Relaxed structures from a DFT study of interstitial F at the threading mixed (a+c) dislocation in GaN (P63mc)

They can include metastable forms and reference structures, such as a clean host or a free molecule. Learned potentials proposed many of the starting structures, and made any amorphous part.

The defect in the dipole's cell (FGa336N336, charge +1, net moment 2 μB), relaxed in r2SCAN:
673
Lattice="19.2073 -19.3712 2.4399 18.9034 19.3712 -3.2153 0 0 10.3674" pbc="T T T"
N 13.741 12.059 -2.015
N 21.729 9.212 -1.765
N 16.991 11.98 -1.794
N 23.361 11.993 -1.778
N 20.202 11.977 -1.72
N 15.544 14.82 -1.682
N 18.784 14.757 -1.595
N 21.96 14.759 -1.604
Ga 28.047 7.451 -1.527
Ga 13.699 10.133 -1.477
Ga 26.463 10.163 -1.377
N 20.656 17.535 -1.39
N 17.476 17.566 -1.377
Ga 15.309 7.271 -1.348
Ga 26.618 4.722 -1.158
Ga 24.92 7.426 -1.214
Ga 16.924 10.098 -1.222
Ga 23.319 10.157 -1.171
Ga 15.389 12.922 -1.202
Ga 24.961 12.916 -1.174
Ga 18.561 7.338 -1.123
Ga 21.766 7.386 -1.084
Ga 20.14 10.124 -1.12
Ga 18.619 12.887 -1.067
Ga 21.808 12.904 -1.059
Ga 23.502 4.654 -0.963
Ga 20.331 4.61 -0.922
Ga 17.235 15.696 -0.916
Ga 20.413 15.672 -0.891
Ga 25.431 1.933 -0.75
Ga 28.592 2.093 -0.839
Ga 22.278 1.872 -0.669
Ga 19.115 18.453 -0.666
Ga 35.353 0.968 -0.599
Ga 32.207 1.237 -0.619
Ga 19.124 1.823 -0.643
N 32.576 4.779 -0.397
N 7.091 4.65 -0.265
Ga 29.364 -3.478 -0.06
Ga 12.848 0.538 -0.126
Ga 34.171 3.773 -0.12
N 10.364 4.581 -0.092
Ga 9.888 0.844 0.042
N 8.874 7.41 -0.043
Ga 3.586 0.923 0.075
Ga 6.745 0.916 0.056
N 10.546 10.232 0.15
N 29.549 4.815 0.232
N 31.255 -4.389 0.305
Ga 16.777 -3.802 0.296
Ga 5.455 3.701 0.278
Ga 8.662 3.668 0.347
N 12.129 7.322 0.257
N 13.734 4.399 0.429
N 27.983 7.479 0.412
Ga 7.217 6.477 0.466
N 13.76 10.13 0.49
Ga 11.934 3.572 0.575
N 15.344 7.26 0.623
N 26.416 10.188 0.567
N 12.203 -4.774 0.717
Ga 31.186 4.11 0.68
Ga 10.433 6.413 0.666
N 24.894 7.424 0.731
N 16.944 10.102 0.742
Ga 15.396 -6.592 0.817
N 26.586 4.705 0.782
N 18.575 7.321 0.839
N 20.135 10.129 0.835
N 23.292 10.169 0.778
N 15.433 12.942 0.765
N 24.913 12.95 0.773
N 10.65 -7.439 0.875
Ga 31.282 -6.307 0.88
N 17.124 4.496 0.928
Ga 29.609 6.618 0.86
N 21.762 7.377 0.868
Ga 12.094 9.191 0.921
N 18.614 12.909 0.891
N 21.779 12.929 0.893
N 20.352 4.58 1.036
N 23.504 4.637 0.986
Ga 28.028 9.279 1.048
N 17.244 15.726 1.037
N 33.489 -1.671 1.083
N 28.639 2.033 1.11
Ga 13.683 6.277 1.051
N 20.383 15.707 1.062
N 7.565 -7.387 1.235
Ga 13.844 -4.063 1.174
N 25.442 1.918 1.203
Ga 15.317 9.132 1.242
Ga 13.784 11.959 1.18
Ga 12.282 -6.586 1.324
N 9.236 -4.666 1.268
N 32.248 1.309 1.323
N 15.996 1.641 1.343
N 19.146 1.781 1.314
N 22.3 1.843 1.286
Ga 26.506 6.545 1.293
Ga 24.893 9.252 1.338
N 19.074 18.493 1.287
Ga 33.234 -3.53 1.425
N 30.273 -0.514 1.366
N 35.371 1.014 1.36
Ga 28.191 3.862 1.366
Ga 16.968 6.381 1.422
Ga 18.542 9.18 1.437
Ga 16.999 11.948 1.425
Ga 10.701 -9.241 1.487
N 6.182 -4.607 1.509
N 27.233 -0.74 1.471
Ga 23.374 6.488 1.507
Ga 21.738 9.221 1.467
Ga 20.201 11.965 1.508
Ga 23.369 11.99 1.456
Ga 15.639 14.771 1.534
N 11.203 -1.984 1.562
N 21.036 -0.958 1.618
N 24.171 -0.902 1.555
Ga 15.584 3.512 1.579
Ga 25.116 3.766 1.643
Ga 20.2 6.444 1.551
Ga 18.797 14.734 1.629
Ga 21.955 14.744 1.627
N 28.839 -3.303 1.737
N 8.07 -1.846 1.693
N 14.752 -1.363 1.692
N 17.876 -1.055 1.7
Ga 18.8 3.649 1.733
Ga 21.984 3.705 1.744
Ga 9.177 -6.504 1.777
Ga 10.839 -3.823 1.847
N 26.088 -3.65 1.842
N 4.916 -1.829 1.782
Ga 35.164 -0.856 1.809
N 12.826 0.572 1.803
N 34.144 3.85 1.814
Ga 20.639 17.516 1.837
N 22.959 -3.703 1.879
Ga 32.076 -0.594 1.903
Ga 27.092 1.121 1.908
Ga 17.474 17.538 1.85
N 19.836 -3.749 1.984
N 3.61 0.945 2.029
N 6.768 0.945 2.01
N 9.902 0.888 1.993
Ga 20.777 0.915 2.044
Ga 23.929 0.972 1.988
Ga 30.373 1.54 1.992
N 23.079 -14.723 2.134
N 24.806 -6.46 2.125
Ga 7.786 -3.706 2.143
Ga 17.65 0.831 2.086
Ga 33.856 1.998 2.133
N 19.907 -14.726 2.2
N 23.269 -9.23 2.244
N 21.611 -6.492 2.155
N 16.752 -3.883 2.232
Ga 28.868 -1.464 2.195
Ga 14.647 0.577 2.243
N 5.48 3.726 2.236
N 21.634 -11.984 2.267
N 24.835 -11.965 2.255
N 20.092 -9.255 2.342
N 26.494 -9.196 2.313
N 18.466 -6.544 2.349
N 28.064 -6.396 2.275
Ga 4.664 -3.689 2.278
Ga 22.658 -1.831 2.322
Ga 25.794 -1.759 2.263
N 8.694 3.705 2.31
N 16.787 -14.669 2.385
N 18.477 -11.977 2.425
Ga 19.519 -1.884 2.406
Ga 12.876 -1.402 2.402
Ga 9.715 -1 2.391
N 7.242 6.498 2.426
Ga 16.373 -2.039 2.516
Ga 3.373 -0.92 2.518
Ga 6.539 -0.926 2.468
N 11.967 3.602 2.534
N 31.057 3.747 2.487
Ga 19.628 -18.45 2.556
N 16.938 -9.264 2.603
Ga 21.44 -4.627 2.646
Ga 24.562 -4.584 2.586
Ga 27.691 -4.526 2.64
N 10.469 6.435 2.632
Ga 21.486 -15.682 2.738
N 15.34 -11.943 2.739
Ga 11.566 1.702 2.723
Ga 8.393 1.822 2.74
Ga 5.226 1.856 2.73
Ga 18.345 -15.68 2.849
Ga 23.224 -7.376 2.811
N 15.338 -6.564 2.755
Ga 18.363 -4.69 2.832
Ga 2.062 1.849 2.757
N 29.55 6.541 2.797
Ga 20.066 -12.923 2.941
Ga 23.228 -12.905 2.857
Ga 21.695 -10.157 2.926
Ga 24.875 -10.123 2.905
Ga 20.078 -7.417 2.926
Ga 26.436 -7.328 2.867
N 31.452 -6.324 2.868
Ga 32.671 4.668 2.853
N 12.13 9.195 2.895
N 13.792 -9.243 2.997
N 13.723 -3.776 2.991
Ga 7.108 4.621 2.956
N 13.739 6.292 3.029
N 27.979 9.245 2.988
Ga 18.551 -10.17 3.106
Ga 28.092 -10.101 3.054
Ga 10.364 4.532 3.12
Ga 16.942 -12.894 3.171
N 12.211 -11.895 3.182
Ga 16.963 -7.447 3.217
Ga 29.719 -7.251 3.203
N 26.452 6.496 3.235
Ga 8.856 7.386 3.172
N 15.348 9.134 3.212
N 13.808 11.979 3.157
N 12.22 -6.527 3.263
Ga 15.309 -4.726 3.313
N 28.094 3.758 3.305
N 24.866 9.234 3.283
Ga 15.416 -10.149 3.434
N 10.645 -9.206 3.428
N 33.307 -3.559 3.366
N 16.994 6.365 3.386
N 18.555 9.178 3.397
N 21.731 9.212 3.419
Ga 10.497 10.197 3.351
N 17.018 11.962 3.39
N 23.365 11.992 3.405
N 15.534 3.519 3.521
Ga 29.697 4.751 3.481
N 20.191 6.422 3.507
N 23.342 6.457 3.456
Ga 12.084 7.287 3.466
N 20.212 11.972 3.464
N 15.645 14.8 3.5
Ga 13.837 -12.803 3.579
N 25.055 3.711 3.589
N 18.814 14.752 3.588
N 21.971 14.758 3.58
Ga 13.842 -7.449 3.658
N 9.116 -6.461 3.72
F 30.347 -3.619 3.684
N 18.763 3.618 3.692
N 21.938 3.662 3.697
Ga 13.759 4.407 3.66
Ga 28.048 7.452 3.657
Ga 13.725 10.09 3.709
Ga 31.843 -4.673 3.832
N 10.741 -3.736 3.782
N 35.133 -0.83 3.76
N 32.079 -0.613 3.836
Ga 15.316 7.257 3.838
Ga 26.464 10.164 3.807
N 20.662 17.535 3.794
N 17.491 17.562 3.809
Ga 12.273 -10.108 3.855
N 23.871 0.919 3.944
N 27.032 1.056 3.869
N 30.296 1.367 3.926
Ga 12.354 -4.728 3.964
N 17.602 0.788 4.036
N 20.726 0.865 3.997
Ga 26.616 4.727 4.026
Ga 24.92 7.428 3.97
Ga 16.934 10.087 3.963
Ga 23.32 10.157 4.013
Ga 15.425 12.907 3.974
Ga 24.963 12.916 4.009
Ga 10.718 -7.417 4.12
N 7.718 -3.654 4.088
N 28.809 -1.55 4.129
N 33.849 2.07 4.083
Ga 17.084 4.542 4.144
Ga 18.564 7.334 4.062
Ga 21.766 7.386 4.1
Ga 20.144 10.122 4.064
Ga 18.632 12.883 4.115
Ga 21.813 12.903 4.124
N 4.612 -3.647 4.227
N 25.747 -1.815 4.223
N 14.608 0.549 4.175
Ga 23.497 4.661 4.223
N 22.605 -1.886 4.276
Ga 33.493 -1.732 4.312
N 12.82 -1.324 4.336
Ga 28.582 2.105 4.341
Ga 20.329 4.61 4.262
Ga 17.269 15.688 4.27
Ga 20.427 15.671 4.294
N 19.466 -1.941 4.36
N 6.48 -0.877 4.423
N 9.654 -0.945 4.35
Ga 25.409 1.959 4.439
N 19.647 -18.424 4.512
Ga 7.593 -7.386 4.477
Ga 9.268 -4.691 4.512
N 24.528 -4.628 4.542
N 16.369 -2.119 4.465
N 3.322 -0.878 4.471
Ga 19.12 1.823 4.541
Ga 22.269 1.876 4.515
Ga 19.121 18.453 4.518
N 21.384 -4.674 4.596
N 27.687 -4.549 4.569
Ga 30.28 -0.491 4.631
Ga 35.355 0.97 4.587
Ga 32.21 1.239 4.572
Ga 15.975 1.714 4.567
N 21.503 -15.661 4.692
Ga 6.181 -4.622 4.745
Ga 27.211 -0.689 4.748
N 11.502 1.791 4.681
N 2.013 1.889 4.709
N 5.182 1.897 4.684
N 8.354 1.873 4.696
N 18.348 -15.651 4.798
N 23.239 -12.889 4.811
N 23.204 -7.395 4.766
N 26.448 -7.337 4.831
N 18.282 -4.752 4.775
Ga 11.151 -2.073 4.796
Ga 21.011 -0.919 4.849
Ga 24.142 -0.865 4.788
N 32.569 4.771 4.788
N 20.059 -12.908 4.89
N 21.681 -10.156 4.877
N 24.886 -10.117 4.863
N 20.031 -7.44 4.873
Ga 8.041 -1.88 4.92
Ga 14.723 -1.285 4.932
Ga 17.855 -0.995 4.924
N 7.09 4.649 4.918
N 18.515 -10.172 5.05
N 28.123 -10.097 5.021
Ga 28.997 -3.261 5.044
Ga 4.893 -1.85 5.011
N 16.911 -12.874 5.113
Ga 22.928 -3.67 5.115
Ga 26.045 -3.604 5.099
Ga 12.847 0.538 5.058
Ga 34.17 3.773 5.064
N 10.364 4.58 5.091
N 8.871 7.405 5.139
N 16.893 -7.482 5.159
N 29.764 -7.25 5.18
N 15.187 -4.821 5.249
Ga 19.819 -3.711 5.22
Ga 9.888 0.844 5.225
Ga 6.745 0.916 5.24
Ga 18.109 -17.51 5.268
Ga 24.779 -6.43 5.346
Ga 3.587 0.924 5.258
N 10.54 10.214 5.324
Ga 19.959 -14.759 5.435
Ga 23.114 -14.749 5.364
N 15.357 -10.172 5.375
Ga 21.605 -6.466 5.387
N 29.551 4.805 5.42
N 12.129 7.318 5.441
N 13.764 -12.859 5.519
Ga 21.662 -11.994 5.5
Ga 24.842 -11.973 5.482
Ga 23.271 -9.218 5.474
Ga 26.474 -9.184 5.538
Ga 28.016 -6.356 5.494
Ga 16.772 -3.802 5.481
Ga 5.454 3.701 5.461
Ga 8.662 3.667 5.531
Ga 16.859 -14.717 5.626
Ga 20.115 -9.246 5.58
N 13.765 -7.487 5.597
Ga 18.484 -6.517 5.589
N 13.735 4.398 5.613
Ga 7.215 6.475 5.649
N 27.984 7.475 5.596
Ga 18.526 -11.995 5.665
N 31.885 -4.631 5.749
N 13.759 10.124 5.681
N 12.209 -10.142 5.793
Ga 16.983 -9.276 5.846
Ga 11.933 3.571 5.759
Ga 10.432 6.411 5.85
N 15.345 7.258 5.809
N 26.416 10.186 5.751
N 12.202 -4.774 5.901
Ga 31.184 4.09 5.872
N 24.896 7.422 5.916
N 16.943 10.1 5.928
N 15.421 12.935 5.945
Ga 15.402 -11.983 5.981
Ga 15.395 -6.593 6.001
N 26.589 4.697 5.967
Ga 29.609 6.611 6.044
N 18.576 7.32 6.023
N 20.135 10.129 6.019
N 23.293 10.168 5.962
N 24.913 12.949 5.957
N 10.651 -7.439 6.059
Ga 31.386 -6.445 6.136
N 17.126 4.495 6.113
N 21.765 7.375 6.053
Ga 12.09 9.187 6.106
N 18.611 12.907 6.074
N 21.777 12.928 6.077
Ga 13.848 -9.275 6.241
N 20.355 4.579 6.22
N 23.511 4.63 6.173
Ga 13.682 6.276 6.235
Ga 28.028 9.276 6.232
N 17.224 15.719 6.229
N 20.377 15.706 6.248
N 33.515 -1.702 6.269
N 28.641 2.017 6.29
Ga 12.279 -11.936 6.426
N 7.566 -7.387 6.419
Ga 13.843 -4.064 6.359
N 25.461 1.897 6.396
Ga 15.316 9.13 6.43
Ga 13.782 11.95 6.391
Ga 12.282 -6.586 6.508
N 9.237 -4.666 6.451
N 30.294 -0.514 6.547
N 35.375 1.012 6.545
N 32.256 1.305 6.51
N 15.997 1.641 6.527
N 19.149 1.78 6.499
N 22.305 1.84 6.471
Ga 26.507 6.539 6.476
Ga 24.894 9.25 6.522
N 19.072 18.491 6.471
Ga 33.314 -3.584 6.617
Ga 28.19 3.846 6.553
Ga 16.969 6.381 6.607
Ga 18.541 9.18 6.621
Ga 16.993 11.948 6.608
Ga 23.368 11.989 6.64
Ga 10.702 -9.241 6.671
N 6.186 -4.607 6.692
N 11.204 -1.984 6.746
N 24.188 -0.91 6.741
N 27.297 -0.798 6.69
Ga 20.201 6.443 6.735
Ga 23.376 6.484 6.691
Ga 21.739 9.22 6.651
Ga 20.199 11.965 6.692
Ga 15.612 14.761 6.724
N 21.043 -0.961 6.804
Ga 15.585 3.512 6.763
Ga 25.124 3.752 6.831
Ga 18.787 14.732 6.814
Ga 21.951 14.743 6.812
N 29.256 -3.453 6.894
N 8.072 -1.846 6.877
N 14.753 -1.364 6.877
N 17.879 -1.056 6.884
Ga 18.802 3.648 6.918
Ga 21.987 3.701 6.929
Ga 9.178 -6.504 6.961
Ga 10.839 -3.823 7.031
N 4.919 -1.829 6.966
Ga 35.172 -0.863 6.987
N 12.827 0.572 6.987
N 34.145 3.85 6.997
Ga 17.472 17.537 7.033
Ga 20.638 17.515 7.022
N 22.977 -3.706 7.068
N 26.142 -3.655 7.051
Ga 32.102 -0.613 7.069
Ga 27.123 1.078 7.108
N 18.06 -17.465 7.221
N 19.841 -3.75 7.169
N 3.611 0.946 7.213
N 6.769 0.945 7.194
N 9.902 0.888 7.176
Ga 20.782 0.913 7.229
Ga 23.939 0.964 7.174
Ga 30.366 1.488 7.168
N 23.079 -14.722 7.318
N 21.612 -6.492 7.338
N 24.806 -6.461 7.304
Ga 7.788 -3.706 7.327
Ga 17.652 0.83 7.271
Ga 33.859 1.997 7.319
N 19.907 -14.726 7.383
N 24.835 -11.964 7.439
N 23.269 -9.228 7.428
N 16.754 -3.884 7.416
Ga 28.988 -1.615 7.368
Ga 14.648 0.577 7.427
N 5.48 3.725 7.419
N 21.634 -11.984 7.451
N 20.091 -9.254 7.526
N 26.493 -9.192 7.499
N 18.466 -6.545 7.532
N 28.066 -6.404 7.456
Ga 4.669 -3.689 7.462
Ga 22.671 -1.834 7.509
Ga 25.822 -1.769 7.457
N 8.694 3.706 7.494
N 16.786 -14.669 7.569
N 18.476 -11.977 7.609
Ga 19.524 -1.885 7.591
Ga 12.877 -1.401 7.586
Ga 9.715 -0.999 7.575
N 7.241 6.496 7.61
Ga 19.629 -18.449 7.74
Ga 16.375 -2.039 7.7
Ga 3.377 -0.919 7.702
Ga 6.54 -0.926 7.652
N 11.967 3.603 7.718
N 31.064 3.748 7.683
N 16.937 -9.265 7.787
Ga 21.452 -4.626 7.831
Ga 24.603 -4.583 7.775
Ga 27.861 -4.478 7.767
N 10.469 6.437 7.816
Ga 21.486 -15.682 7.922
N 15.338 -11.945 7.923
N 15.338 -6.565 7.939
Ga 11.567 1.703 7.907
Ga 2.063 1.849 7.94
Ga 8.394 1.823 7.923
Ga 5.227 1.856 7.914
Ga 18.345 -15.679 8.033
Ga 23.228 -12.905 8.04
Ga 23.226 -7.373 7.994
Ga 26.436 -7.314 8.047
Ga 18.367 -4.69 8.015
Ga 32.674 4.673 8.036
N 29.549 6.541 7.981
Ga 20.066 -12.922 8.125
Ga 21.695 -10.156 8.11
Ga 24.875 -10.121 8.088
Ga 20.079 -7.417 8.11
N 31.416 -6.397 8.086
Ga 7.108 4.62 8.14
N 12.123 9.201 8.079
Ga 28.086 -10.109 8.237
N 13.791 -9.245 8.181
N 13.724 -3.776 8.176
N 13.738 6.297 8.212
N 27.978 9.244 8.172
Ga 18.551 -10.17 8.289
Ga 10.365 4.534 8.304
Ga 16.941 -12.894 8.355
N 12.209 -11.898 8.366
Ga 16.963 -7.448 8.401
Ga 29.676 -7.285 8.394
N 12.219 -6.528 8.447
N 26.453 6.492 8.419
Ga 8.854 7.385 8.356
N 15.328 9.159 8.398
Ga 15.309 -4.727 8.497
N 28.096 3.745 8.493
N 24.865 9.233 8.467
Ga 10.49 10.196 8.542
Ga 15.415 -10.151 8.617
N 10.644 -9.207 8.612
N 33.274 -3.571 8.563
N 16.988 6.373 8.57
N 23.343 6.452 8.64
Ga 12.084 7.292 8.65
N 18.547 9.186 8.581
N 15.534 3.52 8.705
Ga 29.696 4.748 8.661
N 20.189 6.423 8.691
Ga 13.834 -12.808 8.762
Ga 13.841 -7.45 8.841
N 25.063 3.695 8.775
Ga 13.76 4.41 8.843
N 9.116 -6.462 8.904
Ga 31.772 -4.677 8.883
N 35.133 -0.833 8.941
N 18.763 3.619 8.876
N 21.94 3.659 8.882
Ga 12.272 -10.11 9.039
N 10.741 -3.737 8.966
N 32.093 -0.615 9.007
Ga 12.354 -4.729 9.148
N 23.884 0.908 9.129
N 27.07 1.004 9.062
N 30.293 1.34 9.105
N 17.605 0.788 9.219
N 20.732 0.863 9.181
Ga 10.718 -7.418 9.304
N 7.717 -3.654 9.272
N 28.946 -1.739 9.323
N 33.848 2.07 9.269
Ga 17.083 4.546 9.327
N 4.61 -3.648 9.412
N 25.784 -1.834 9.409
N 14.609 0.549 9.359
N 19.475 -1.941 9.544
N 22.625 -1.888 9.461
Ga 33.495 -1.732 9.492
N 12.821 -1.324 9.52
N 9.654 -0.945 9.534
N 16.373 -2.119 9.649
N 6.479 -0.877 9.607
N 19.649 -18.424 9.696
Ga 7.593 -7.386 9.661
Ga 9.268 -4.692 9.696
N 24.581 -4.625 9.729
N 27.847 -4.556 9.741
N 3.321 -0.878 9.655
N 21.404 -4.671 9.78
Ga 30.301 -0.521 9.809
Ga 15.977 1.714 9.75
N 21.504 -15.66 9.875
N 23.206 -7.391 9.949
Ga 6.18 -4.622 9.93
Ga 27.3 -0.777 9.901
N 11.503 1.791 9.864
N 2.012 1.888 9.893
N 5.182 1.897 9.868
N 8.354 1.874 9.879
N 18.35 -15.651 9.982
N 23.239 -12.889 9.995
N 24.884 -10.118 10.046
N 26.442 -7.337 10.014
N 18.289 -4.75 9.959
Ga 11.152 -2.073 9.98
Ga 21.023 -0.922 10.031
Ga 24.172 -0.875 9.971
N 20.059 -12.907 10.074
N 21.682 -10.155 10.06
N 20.034 -7.438 10.057
Ga 8.041 -1.88 10.104
Ga 14.725 -1.285 10.115
Ga 17.86 -0.995 10.107
N 18.516 -10.171 10.234
N 28.118 -10.103 10.204
Ga 4.892 -1.851 10.195
N 16.912 -12.873 10.296
N 16.894 -7.481 10.343
Ga 22.961 -3.672 10.292
Ga 26.146 -3.622 10.25
N 29.722 -7.284 10.364
N 15.191 -4.82 10.433
Ga 19.83 -3.711 10.401
Ga 18.11 -17.511 10.452
Ga 23.114 -14.748 10.547
Ga 24.783 -6.428 10.532
Ga 19.96 -14.759 10.618
N 15.358 -10.17 10.558
Ga 21.608 -6.464 10.57
N 13.765 -12.855 10.701
Ga 21.662 -11.993 10.684
Ga 24.842 -11.973 10.665
Ga 23.271 -9.216 10.657
Ga 26.473 -9.186 10.717
Ga 28.013 -6.366 10.668
Ga 16.861 -14.717 10.809
Ga 18.527 -11.994 10.848
Ga 20.116 -9.244 10.763
N 13.766 -7.486 10.781
Ga 18.486 -6.516 10.773
N 12.208 -10.142 10.977
Ga 16.984 -9.275 11.029
Ga 15.403 -11.981 11.164
Ga 13.848 -9.275 11.425
Ga 12.278 -11.936 11.608
N 18.059 -17.466 12.405
